Relaxed structures from a DFT study of Cu(acac) adsorbed on Al-terminated θ-CuAl2(001) precovered with 10.9 O per nm²

They can include metastable forms and reference structures, such as a clean host or a free molecule. Learned potentials proposed many of the starting structures, and made any amorphous part.

A slab (Al80C5Cu31H7O22), relaxed in rev-vdW-DF2 with the first 60 atoms held:
145
Lattice="13.5152 0 0 0 13.5152 0 0 0 25" pbc="T T F"
Al 2.275 0.068 6
Al 5.474 0.428 6
Al 13.447 2.275 6
Al 3.131 2.635 6
Al 7.681 2.771 6
Al 10.88 3.131 6
Al 5.338 4.978 6
Al 8.537 5.338 6
Al 13.087 5.474 6
Al 2.771 5.834 6
Al 10.744 7.681 6
Al 0.428 8.041 6
Al 4.978 8.177 6
Al 8.177 8.537 6
Al 2.635 10.384 6
Al 5.834 10.744 6
Al 10.384 10.88 6
Al 0.068 11.24 6
Al 8.041 13.087 6
Al 11.24 13.447 6
Cu 0 0 7.218
Cu 9.461 1.352 7.218
Cu 5.406 2.703 7.218
Cu 1.352 4.055 7.218
Cu 10.812 5.406 7.218
Cu 6.758 6.758 7.218
Cu 2.703 8.109 7.218
Cu 12.164 9.461 7.218
Cu 8.109 10.812 7.218
Cu 4.055 12.164 7.218
Al 3.987 0.924 8.435
Al 7.186 1.284 8.435
Al 11.736 1.419 8.435
Al 1.419 1.779 8.435
Al 9.393 3.627 8.435
Al 12.591 3.987 8.435
Al 3.627 4.122 8.435
Al 6.826 4.482 8.435
Al 1.284 6.33 8.435
Al 4.482 6.69 8.435
Al 9.033 6.826 8.435
Al 12.232 7.186 8.435
Al 6.69 9.033 8.435
Al 9.889 9.393 8.435
Al 0.924 9.529 8.435
Al 4.122 9.889 8.435
Al 12.096 11.736 8.435
Al 1.779 12.096 8.435
Al 6.33 12.232 8.435
Al 9.529 12.591 8.435
Cu 0 0 9.653
Cu 9.461 1.352 9.653
Cu 5.406 2.703 9.653
Cu 1.352 4.055 9.653
Cu 10.812 5.406 9.653
Cu 6.758 6.758 9.653
Cu 2.703 8.109 9.653
Cu 12.164 9.461 9.653
Cu 8.109 10.812 9.653
Cu 4.055 12.164 9.653
Al 7.678 2.66 10.699
Al 12.995 5.568 10.738
Al 2.363 0.159 10.815
Al 8.566 5.381 10.84
Al 2.739 5.862 10.822
Al 0.436 8.074 10.823
Al 2.681 10.338 10.849
Al 5.813 10.632 10.79
Al 0.098 11.276 10.754
Al 11.363 13.507 10.826
Al 5.756 0.365 10.87
Al 13.446 2.273 10.92
Al 10.828 3.166 10.876
Al 10.386 10.831 10.947
Al 10.745 7.796 10.974
Al 4.934 7.977 10.968
Al 8.008 8.544 10.994
Al 5.285 4.779 11.065
Al 3.138 2.757 11.222
Al 8.649 13.134 11.42
Cu 10.821 5.548 12.003
Cu 6.666 6.541 12.041
Cu 2.659 8.081 12.024
Cu 8.007 10.815 12.035
Cu 4.213 12.158 11.993
Cu 0.222 0.073 12.088
Cu 1.015 4.372 12.116
Cu 5.503 2.486 12.241
Cu 12.367 9.5 12.168
Cu 7.566 4.063 12.653
O 2.461 3.162 13.079
O 8.956 0.361 13.151
Al 1.231 9.489 13.347
Al 12.929 11.674 13.351
Al 7.494 1.449 13.47
Al 1.267 1.799 13.611
Al 2.174 12.524 13.6
Al 3.897 4.18 13.697
Al 4.731 7.324 13.745
Al 7.489 9.038 13.835
Al 9.688 4.488 13.864
Al 12.334 5.438 13.895
O 0.583 5.46 13.927
Al 1.798 6.749 13.877
Al 10.112 7.337 13.868
O 3.805 11.797 13.957
Al 4.27 1.288 14.112
Al 4.753 10.353 14.115
O 1.063 11.168 14.116
O 11.327 11.917 14.09
O 3.533 5.92 14.244
Al 7.524 11.9 14.164
O 2.569 0.67 14.268
Al 7.3 5.859 14.443
O 4.111 8.813 14.447
O 9.262 8.931 14.356
Al 10.14 13.229 14.387
O 6.555 7.528 14.467
O 6.838 0.061 14.582
O 6.468 10.457 14.633
O 11.32 4.039 14.696
O 9.082 6.077 14.665
O 11.736 6.998 14.654
O 0.864 8.214 14.664
Al 12.606 8.55 14.685
Al 10.33 10.457 14.741
O 0.109 2.314 14.785
Al 11.939 2.378 14.842
Cu 6.862 3.486 14.796
O 10.828 1.124 15.096
O 4.132 2.966 15.132
O 9.097 11.827 15.079
C 5.692 0.624 15.388
O 11.636 9.662 15.566
C 6.128 1.948 15.995
C 5.238 3.055 16.005
H 4.998 12.21 16.15
C 5.371 13.174 16.518
H 6.837 1.904 16.837
H 4.654 4.954 16.849
H 4.581 0.088 17.153
C 5.007 3.966 17.174
H 6.258 12.99 17.152
H 4.228 3.524 17.822
H 5.924 4.089 17.762

A slab (Al80C5Cu31H7O22), relaxed in rev-vdW-DF2 with the first 60 atoms held:
145
Lattice="13.5152 0 0 0 13.5152 0 0 0 25" pbc="T T F"
Al 2.275 0.068 6
Al 5.474 0.428 6
Al 13.447 2.275 6
Al 3.131 2.635 6
Al 7.681 2.771 6
Al 10.88 3.131 6
Al 5.338 4.978 6
Al 8.537 5.338 6
Al 13.087 5.474 6
Al 2.771 5.834 6
Al 10.744 7.681 6
Al 0.428 8.041 6
Al 4.978 8.177 6
Al 8.177 8.537 6
Al 2.635 10.384 6
Al 5.834 10.744 6
Al 10.384 10.88 6
Al 0.068 11.24 6
Al 8.041 13.087 6
Al 11.24 13.447 6
Cu 0 0 7.218
Cu 9.461 1.352 7.218
Cu 5.406 2.703 7.218
Cu 1.352 4.055 7.218
Cu 10.812 5.406 7.218
Cu 6.758 6.758 7.218
Cu 2.703 8.109 7.218
Cu 12.164 9.461 7.218
Cu 8.109 10.812 7.218
Cu 4.055 12.164 7.218
Al 3.987 0.924 8.435
Al 7.186 1.284 8.435
Al 11.736 1.419 8.435
Al 1.419 1.779 8.435
Al 9.393 3.627 8.435
Al 12.591 3.987 8.435
Al 3.627 4.122 8.435
Al 6.826 4.482 8.435
Al 1.284 6.33 8.435
Al 4.482 6.69 8.435
Al 9.033 6.826 8.435
Al 12.232 7.186 8.435
Al 6.69 9.033 8.435
Al 9.889 9.393 8.435
Al 0.924 9.529 8.435
Al 4.122 9.889 8.435
Al 12.096 11.736 8.435
Al 1.779 12.096 8.435
Al 6.33 12.232 8.435
Al 9.529 12.591 8.435
Cu 0 0 9.653
Cu 9.461 1.352 9.653
Cu 5.406 2.703 9.653
Cu 1.352 4.055 9.653
Cu 10.812 5.406 9.653
Cu 6.758 6.758 9.653
Cu 2.703 8.109 9.653
Cu 12.164 9.461 9.653
Cu 8.109 10.812 9.653
Cu 4.055 12.164 9.653
Al 2.314 0.094 10.727
Al 10.603 7.635 10.742
Al 0.346 7.908 10.663
Al 5.498 0.504 10.804
Al 8.479 5.241 10.775
Al 2.896 5.772 10.767
Al 5.011 8.129 10.826
Al 0.082 2.277 10.948
Al 3.103 2.672 10.866
Al 10.921 3.004 10.853
Al 5.527 4.976 10.903
Al 13.009 5.243 10.905
Al 5.864 10.715 10.872
Al 10.311 10.838 10.917
Al 8.092 13.063 10.906
Al 11.289 13.488 10.934
Al 7.659 2.605 10.954
Al 8.075 8.647 10.985
Al 2.85 10.296 11.073
Al 13.28 11.321 11.189
Cu 9.455 1.281 12.046
Cu 5.299 2.802 12.02
Cu 10.634 5.233 12.041
Cu 11.953 9.286 12.035
O 1.238 10.514 11.98
Cu 4.253 12.226 12.02
Cu 6.929 6.755 12.1
Cu 2.867 7.872 12.087
Cu 0.271 0.11 12.23
Cu 1.462 4.211 12.16
Cu 8.03 10.92 12.165
Al 0.743 6.711 13.082
Al 11.482 7.306 13.306
Al 4.831 7.141 13.389
Al 3.796 4.031 13.469
Al 2.082 12.577 13.476
Al 9.586 12.581 13.629
Al 0.62 2.214 13.675
Al 6.584 4.866 13.713
O 1.464 8.206 13.732
Al 1.08 9.918 13.749
Al 4.516 1.348 13.772
Al 9.528 9.551 13.756
Al 4.184 10.477 13.822
O 3.639 13.341 13.761
Al 6.66 9.716 13.859
Al 12.066 11.722 13.92
Al 6.7 12.601 13.895
Al 10.93 1.602 13.964
Al 7.936 1.527 14.135
O 7.431 3.31 14.138
O 10.57 4.749 14.104
O 12.75 6.257 14.061
Al 8.315 7.175 14.121
O 5.045 8.848 14.113
O 6.167 0.801 14.236
O 12.389 2.652 14.15
O 4.862 5.419 14.202
O 10.027 7.798 14.182
O 11.227 13.344 14.242
O 2.515 10.924 14.303
O 10.386 11.025 14.285
Cu 1.668 4.857 14.368
Al 12.289 4.483 14.456
O 5.757 11.206 14.527
Al 9.04 4.033 14.614
O 13.328 10.766 14.572
O 8.262 13.215 14.626
O 3.406 2.554 14.661
O 7.965 8.893 14.699
O 8.027 5.567 14.84
O 9.542 2.306 14.958
C 2.014 2.458 15.296
H 2.186 0.325 15.807
C 1.917 3.76 16.081
O 13.072 4.335 16.056
C 2.015 1.3 16.288
C 0.813 4.538 16.453
H 2.845 4.01 16.613
H 1.036 1.26 16.793
H 0.518 6.575 17.045
H 2.795 1.437 17.059
C 0.968 5.655 17.448
H 2.016 5.842 17.71
H 0.409 5.394 18.361

A slab (Al80C5Cu31H7O22), relaxed in rev-vdW-DF2 with the first 60 atoms held:
145
Lattice="13.5152 0 0 0 13.5152 0 0 0 25" pbc="T T F"
Al 2.275 0.068 6
Al 5.474 0.428 6
Al 13.447 2.275 6
Al 3.131 2.635 6
Al 7.681 2.771 6
Al 10.88 3.131 6
Al 5.338 4.978 6
Al 8.537 5.338 6
Al 13.087 5.474 6
Al 2.771 5.834 6
Al 10.744 7.681 6
Al 0.428 8.041 6
Al 4.978 8.177 6
Al 8.177 8.537 6
Al 2.635 10.384 6
Al 5.834 10.744 6
Al 10.384 10.88 6
Al 0.068 11.24 6
Al 8.041 13.087 6
Al 11.24 13.447 6
Cu 0 0 7.218
Cu 9.461 1.352 7.218
Cu 5.406 2.703 7.218
Cu 1.352 4.055 7.218
Cu 10.812 5.406 7.218
Cu 6.758 6.758 7.218
Cu 2.703 8.109 7.218
Cu 12.164 9.461 7.218
Cu 8.109 10.812 7.218
Cu 4.055 12.164 7.218
Al 3.987 0.924 8.435
Al 7.186 1.284 8.435
Al 11.736 1.419 8.435
Al 1.419 1.779 8.435
Al 9.393 3.627 8.435
Al 12.591 3.987 8.435
Al 3.627 4.122 8.435
Al 6.826 4.482 8.435
Al 1.284 6.33 8.435
Al 4.482 6.69 8.435
Al 9.033 6.826 8.435
Al 12.232 7.186 8.435
Al 6.69 9.033 8.435
Al 9.889 9.393 8.435
Al 0.924 9.529 8.435
Al 4.122 9.889 8.435
Al 12.096 11.736 8.435
Al 1.779 12.096 8.435
Al 6.33 12.232 8.435
Al 9.529 12.591 8.435
Cu 0 0 9.653
Cu 9.461 1.352 9.653
Cu 5.406 2.703 9.653
Cu 1.352 4.055 9.653
Cu 10.812 5.406 9.653
Cu 6.758 6.758 9.653
Cu 2.703 8.109 9.653
Cu 12.164 9.461 9.653
Cu 8.109 10.812 9.653
Cu 4.055 12.164 9.653
Al 7.546 2.732 10.7
Al 11.187 3.08 10.659
Al 5.824 0.327 10.839
Al 3.15 2.572 10.818
Al 13.043 5.533 10.791
Al 0.416 8.07 10.836
Al 2.657 10.362 10.829
Al 5.809 10.625 10.786
Al 0.066 11.275 10.782
Al 11.348 13.457 10.809
Al 2.313 0.012 10.86
Al 8.56 5.363 10.902
Al 2.663 5.907 10.862
Al 4.918 7.999 10.946
Al 0.203 2.207 10.962
Al 10.794 7.694 11.046
Al 8.017 8.496 11.039
Al 10.373 10.799 10.952
Al 5.111 4.723 11.056
Al 8.61 13.07 11.363
Cu 10.891 5.327 12.023
Cu 6.515 6.43 11.992
Cu 2.644 8.143 12.021
Cu 7.983 10.768 12.041
Cu 4.228 12.173 11.998
Cu 0.199 0.07 12.125
Cu 1.156 4.316 12.142
Cu 5.296 2.446 12.188
Cu 9.357 3.166 12.193
Cu 12.336 9.502 12.2
Cu 7.227 4.043 12.98
O 8.848 0.259 13.133
Al 7.377 1.432 13.271
Al 1.256 9.559 13.354
Al 12.9 11.694 13.386
O 2.268 3.325 13.499
Al 2.156 12.596 13.627
Al 3.761 4.262 13.695
Al 4.739 7.419 13.728
Al 1.216 1.891 13.762
Al 10.178 7.548 13.815
Al 1.803 6.842 13.916
Al 7.519 9.222 13.918
Al 9.74 4.609 14.036
Al 12.349 5.535 13.979
O 0.576 5.589 13.994
O 3.788 11.866 13.952
O 1.055 11.225 14.133
Al 7.547 12.032 14.137
O 11.316 12.022 14.138
Al 4.212 1.396 14.164
Al 7.411 6.136 14.188
Al 4.767 10.459 14.186
O 2.527 0.728 14.336
O 3.539 6.031 14.254
O 4.134 8.905 14.449
O 9.29 9.079 14.428
Al 10.093 13.311 14.399
O 6.601 7.708 14.485
O 6.797 0.177 14.551
O 9.136 6.264 14.615
O 11.742 7.122 14.664
O 0.892 8.324 14.7
Al 12.638 8.655 14.735
O 6.474 10.614 14.687
Al 10.344 10.574 14.831
O 13.469 2.232 14.881
Al 11.811 2.482 14.93
O 11.335 4.201 14.917
O 10.64 1.264 15.104
O 4.28 3.119 15.124
O 9.081 11.917 15.122
C 5.652 0.689 15.41
O 11.684 9.787 15.613
C 6.114 1.966 16.05
C 5.386 3.101 15.951
H 5.659 5.23 16.031
H 4.947 12.249 16.114
C 5.359 13.189 16.502
H 6.972 1.948 16.735
C 5.623 4.359 16.711
H 6.266 12.959 17.09
H 4.608 0.093 17.188
H 6.558 4.308 17.282
H 4.786 4.551 17.402

A slab (Al80C5Cu31H7O22), relaxed in rev-vdW-DF2 with the first 60 atoms held:
145
Lattice="13.5152 0 0 0 13.5152 0 0 0 25" pbc="T T F"
Al 2.275 0.068 6
Al 5.474 0.428 6
Al 13.447 2.275 6
Al 3.131 2.635 6
Al 7.681 2.771 6
Al 10.88 3.131 6
Al 5.338 4.978 6
Al 8.537 5.338 6
Al 13.087 5.474 6
Al 2.771 5.834 6
Al 10.744 7.681 6
Al 0.428 8.041 6
Al 4.978 8.177 6
Al 8.177 8.537 6
Al 2.635 10.384 6
Al 5.834 10.744 6
Al 10.384 10.88 6
Al 0.068 11.24 6
Al 8.041 13.087 6
Al 11.24 13.447 6
Cu 0 0 7.218
Cu 9.461 1.352 7.218
Cu 5.406 2.703 7.218
Cu 1.352 4.055 7.218
Cu 10.812 5.406 7.218
Cu 6.758 6.758 7.218
Cu 2.703 8.109 7.218
Cu 12.164 9.461 7.218
Cu 8.109 10.812 7.218
Cu 4.055 12.164 7.218
Al 3.987 0.924 8.435
Al 7.186 1.284 8.435
Al 11.736 1.419 8.435
Al 1.419 1.779 8.435
Al 9.393 3.627 8.435
Al 12.591 3.987 8.435
Al 3.627 4.122 8.435
Al 6.826 4.482 8.435
Al 1.284 6.33 8.435
Al 4.482 6.69 8.435
Al 9.033 6.826 8.435
Al 12.232 7.186 8.435
Al 6.69 9.033 8.435
Al 9.889 9.393 8.435
Al 0.924 9.529 8.435
Al 4.122 9.889 8.435
Al 12.096 11.736 8.435
Al 1.779 12.096 8.435
Al 6.33 12.232 8.435
Al 9.529 12.591 8.435
Cu 0 0 9.653
Cu 9.461 1.352 9.653
Cu 5.406 2.703 9.653
Cu 1.352 4.055 9.653
Cu 10.812 5.406 9.653
Cu 6.758 6.758 9.653
Cu 2.703 8.109 9.653
Cu 12.164 9.461 9.653
Cu 8.109 10.812 9.653
Cu 4.055 12.164 9.653
Al 5.269 5.012 10.739
Al 8.548 5.286 10.734
Al 10.431 11.112 10.66
Al 10.839 3.108 10.779
Al 13.183 5.665 10.765
Al 5.851 10.767 10.768
Al 0.153 11.312 10.8
Al 7.902 13.191 10.801
Al 2.276 0.086 10.889
Al 13.467 2.257 10.9
Al 3.123 2.747 10.888
Al 7.635 2.781 10.856
Al 5.063 8.148 10.929
Al 5.258 0.421 11.012
Al 2.606 5.793 11.022
Al 0.592 8.269 11.026
Al 8.08 8.625 11.037
Al 2.757 10.289 10.966
Al 11.293 0.162 11.056
Al 11.045 7.62 11.059
Cu 11.117 5.306 12.042
Cu 6.901 6.656 12.039
Cu 12.245 9.658 11.985
Cu 0.066 0.019 12.06
Cu 9.279 1.376 12.092
Cu 5.441 2.588 12.073
Cu 1.067 4.083 12.09
Cu 8.143 11.137 12.1
Cu 3.995 12.089 12.12
Cu 2.894 7.943 12.164
O 9.602 8.2 12.157
Al 6.626 4.582 13.192
Al 5.972 11.435 13.36
Cu 7.479 2.397 13.514
Al 9.744 3.37 13.55
Al 12.807 11.588 13.527
Al 9.205 6.711 13.57
Al 8.025 0.046 13.79
Al 4.066 0.592 13.837
Al 1.448 1.11 13.801
O 9.974 5.122 13.789
Al 4.034 6.268 13.772
Al 1.331 9.011 13.794
Al 12.104 0.958 13.884
Al 12.971 3.495 13.921
O 4.971 4.737 13.932
Al 1.185 5.722 13.927
Al 12.262 6.717 13.949
Al 4.204 9.014 13.94
Al 9.931 9.135 13.853
O 11.413 10.374 13.919
O 8.974 10.637 13.874
O 2.965 2.153 13.989
Al 6.678 8.137 13.957
Al 2.433 11.52 13.959
O 11.332 2.643 14.083
O 5.84 9.791 14.081
O 0.75 10.757 14.098
O 0.438 7.458 14.244
O 10.807 7.61 14.344
Al 10.236 11.848 14.345
O 6.477 12.803 14.442
O 8.37 8.044 14.496
O 11.831 12.791 14.501
O 2.458 13.243 14.498
O 0.068 1.881 14.634
Al 3.699 3.669 14.633
O 13.025 5.168 14.627
O 5.027 7.517 14.626
O 2.716 5.244 14.747
O 2.869 9.861 14.706
O 9.264 13.147 14.906
C 5.571 0.258 15.168
C 6.455 1.423 15.551
O 4.643 2.92 15.937
H 7.423 1.154 16.005
C 5.936 2.623 16.025
H 4.538 12.121 16.17
H 6.628 4.623 16.387
C 5.092 13.041 16.42
H 7.831 3.35 16.785
C 6.764 3.608 16.793
H 4.413 0.178 16.99
H 5.946 12.762 17.061
H 6.405 3.634 17.836

A slab (Al80Cu30O20), relaxed in rev-vdW-DF2 with the first 60 atoms held:
130
Lattice="13.5152 0 0 0 13.5152 0 0 0 25" pbc="T T F"
Al 2.275 0.068 6
Al 5.474 0.428 6
Al 13.447 2.275 6
Al 3.131 2.635 6
Al 7.681 2.771 6
Al 10.88 3.131 6
Al 5.338 4.978 6
Al 8.537 5.338 6
Al 13.087 5.474 6
Al 2.771 5.834 6
Al 10.744 7.681 6
Al 0.428 8.041 6
Al 4.978 8.177 6
Al 8.177 8.537 6
Al 2.635 10.384 6
Al 5.834 10.744 6
Al 10.384 10.88 6
Al 0.068 11.24 6
Al 8.041 13.087 6
Al 11.24 13.447 6
Cu 0 0 7.218
Cu 9.461 1.352 7.218
Cu 5.406 2.703 7.218
Cu 1.352 4.055 7.218
Cu 10.812 5.406 7.218
Cu 6.758 6.758 7.218
Cu 2.703 8.109 7.218
Cu 12.164 9.461 7.218
Cu 8.109 10.812 7.218
Cu 4.055 12.164 7.218
Al 3.987 0.924 8.435
Al 7.186 1.284 8.435
Al 11.736 1.419 8.435
Al 1.419 1.779 8.435
Al 9.393 3.627 8.435
Al 12.591 3.987 8.435
Al 3.627 4.122 8.435
Al 6.826 4.482 8.435
Al 1.284 6.33 8.435
Al 4.482 6.69 8.435
Al 9.033 6.826 8.435
Al 12.232 7.186 8.435
Al 6.69 9.033 8.435
Al 9.889 9.393 8.435
Al 0.924 9.529 8.435
Al 4.122 9.889 8.435
Al 12.096 11.736 8.435
Al 1.779 12.096 8.435
Al 6.33 12.232 8.435
Al 9.529 12.591 8.435
Cu 0 0 9.653
Cu 9.461 1.352 9.653
Cu 5.406 2.703 9.653
Cu 1.352 4.055 9.653
Cu 10.812 5.406 9.653
Cu 6.758 6.758 9.653
Cu 2.703 8.109 9.653
Cu 12.164 9.461 9.653
Cu 8.109 10.812 9.653
Cu 4.055 12.164 9.653
Al 7.728 2.937 10.628
Al 5.15 5.072 10.582
Al 5.808 10.659 10.685
Al 10.396 11.114 10.729
Al 0.099 11.283 10.733
Al 3.099 2.621 10.754
Al 0.549 7.933 10.823
Al 7.833 13.321 10.783
Al 13.37 2.232 10.877
Al 10.762 3.18 10.909
Al 4.975 8.094 10.909
Al 5.023 0.5 11.008
Al 13.082 5.328 10.973
Al 8.631 5.472 10.96
Al 2.545 5.756 10.981
Al 2.671 10.239 10.958
Al 2.259 13.464 10.99
Al 11.258 0.202 11.123
Al 10.828 7.687 11.07
Al 7.953 8.663 11.523
Cu 12.542 9.372 11.931
Cu 9.221 1.554 12.146
Cu 1.324 3.804 12.081
Cu 10.892 5.415 12.101
Cu 6.633 6.497 12.052
Cu 2.824 7.884 12.132
Cu 7.998 11.224 12.059
Cu 4.062 11.887 12.099
Cu 0.06 13.406 12.11
O 9.66 8.543 12.29
Cu 6.706 1.582 12.451
Al 6.512 4.077 12.817
Al 5.979 11.018 13.378
Al 10.149 3.377 13.622
Al 3.225 3.481 13.603
Al 4.335 5.907 13.611
Al 12.783 11.462 13.553
O 4.919 4.151 13.657
Al 1.29 5.762 13.745
O 11.887 9.907 13.657
Al 4.408 0.241 13.8
Al 1.259 8.917 13.78
Al 7.449 13.263 13.821
Al 1.719 0.737 13.903
Al 12.271 6.44 13.936
Al 12.285 0.772 13.972
O 3.271 1.748 14.047
Al 13.317 3.256 13.977
Al 10.354 9.035 13.962
Al 2.568 11.264 14.005
Al 6.635 7.761 14.143
Al 4.137 8.633 14.066
O 0.825 10.713 14.064
O 11.647 2.493 14.168
O 0.387 7.359 14.179
O 5.769 9.425 14.185
Al 9.403 6.232 14.343
O 2.827 5.165 14.415
O 13.279 4.979 14.54
O 10.861 7.367 14.597
O 11.652 12.618 14.567
O 2.774 12.927 14.615
O 0.344 1.593 14.684
O 9.459 4.544 14.722
O 4.975 7.144 14.731
Al 9.965 11.975 14.75
O 8.171 7.362 14.794
O 2.835 9.592 14.757
O 9.553 10.323 14.809
O 8.799 13.195 14.909
